Relaxed crystal structures

YHfN2 (P63/mmc), relaxed in r2SCAN:
{"group": "P6_3/mmc", "cell": {"a": 3.267, "c": 11.164}, "sites": [["Y", "2a", 0, 0, 0], ["Hf", "2c", "1/3", "2/3", 0.25], ["N", "4f", "1/3", "2/3", 0.6309]]}

Mg4Hf12N16H (Cm), no spin, relaxed in r2SCAN:
{"group": "Cm", "cell": {"a": 8.984, "b": 12.762, "c": 7.762, "beta": 124.92}, "sites": [["Mg", "2a", 0, 0, 0], ["Mg", "2a", 0.4743, 0, 0.9863], ["Mg", "4b", 0.2243, 0.2503, 0.4856], ["Hf", "2a", 0.2265, 0, 0.488], ["Hf", "2a", 0.7262, 0, 0.4911], ["Hf", "4b", 0.0901, 0.3659, 0.7249], ["Hf", "4b", 0.1017, 0.1242, 0.738], ["Hf", "4b", 0.3526, 0.1251, 0.2372], ["Hf", "4b", 0.3542, 0.3713, 0.2448], ["Hf", "4b", 0.4749, 0.251, 0.9869], ["N", "2a", 0.2297, 0, 0.9883], ["N", "2a", 0.476, 0, 0.4894], ["N", "2a", 0.7243, 0, 0.9942], ["N", "2a", 0.9747, 0, 0.4862], ["N", "4b", 0.1004, 0.1245, 0.2373], ["N", "4b", 0.1023, 0.3751, 0.2376], ["N", "4b", 0.2254, 0.25, 0.9877], ["N", "4b", 0.3502, 0.1257, 0.7365], ["N", "4b", 0.35, 0.3762, 0.7408], ["N", "4b", 0.4747, 0.2511, 0.4863], ["H", "2a", 0.7475, 0, 0.8781]]}

Y8Ta8N16H (P-6m2), no spin, relaxed in r2SCAN:
{"group": "P-6m2", "cell": {"a": 6.334, "c": 11.167}, "sites": [["H", "1a", 0, 0, 0], ["Y", "2g", 0, 0, 0.2516], ["Y", "6n", 0.5002, 0.4998, 0.2529], ["Ta", "3j", 0.1696, 0.8304, 0], ["Ta", "1e", "2/3", "1/3", 0], ["Ta", "3k", 0.8335, 0.1665, 0.5], ["Ta", "1d", "1/3", "2/3", 0.5], ["N", "6n", 0.8307, 0.1693, 0.1173], ["N", "2h", "1/3", "2/3", 0.1163], ["N", "6n", 0.1663, 0.8337, 0.3844], ["N", "2i", "2/3", "1/3", 0.3846]]}

YHfB4 (P6/mmm), relaxed in r2SCAN:
{"group": "P6/mmm", "cell": {"a": 3.2, "c": 7.385}, "sites": [["Y", "1a", 0, 0, 0], ["Hf", "1b", 0, 0, 0.5], ["B", "4h", "1/3", "2/3", 0.2684]]}

HfTi4N5 (P63/mmc), relaxed in r2SCAN:
{"group": "P6_3/mmc", "cell": {"a": 3.023, "c": 25.021}, "sites": [["Hf", "2d", "2/3", "1/3", 0.25], ["Ti", "4f", "1/3", "2/3", 0.0482], ["Ti", "4e", 0, 0, 0.1458], ["N", "2a", 0, 0, 0], ["N", "4f", "2/3", "1/3", 0.0973], ["N", "4f", "1/3", "2/3", 0.1935]]}

HfTi4N5 (R-3m), relaxed in r2SCAN:
{"group": "R-3m", "cell": {"a": 3.02, "c": 37.845}, "sites": [["Hf", "3a", 0, 0, 0], ["Ti", "6c", 0, 0, 0.4027], ["Ti", "6c", 0, 0, 0.1341], ["N", "6c", 0, 0, 0.2988], ["N", "6c", 0, 0, 0.2303], ["N", "3b", 0, 0, 0.5]]}
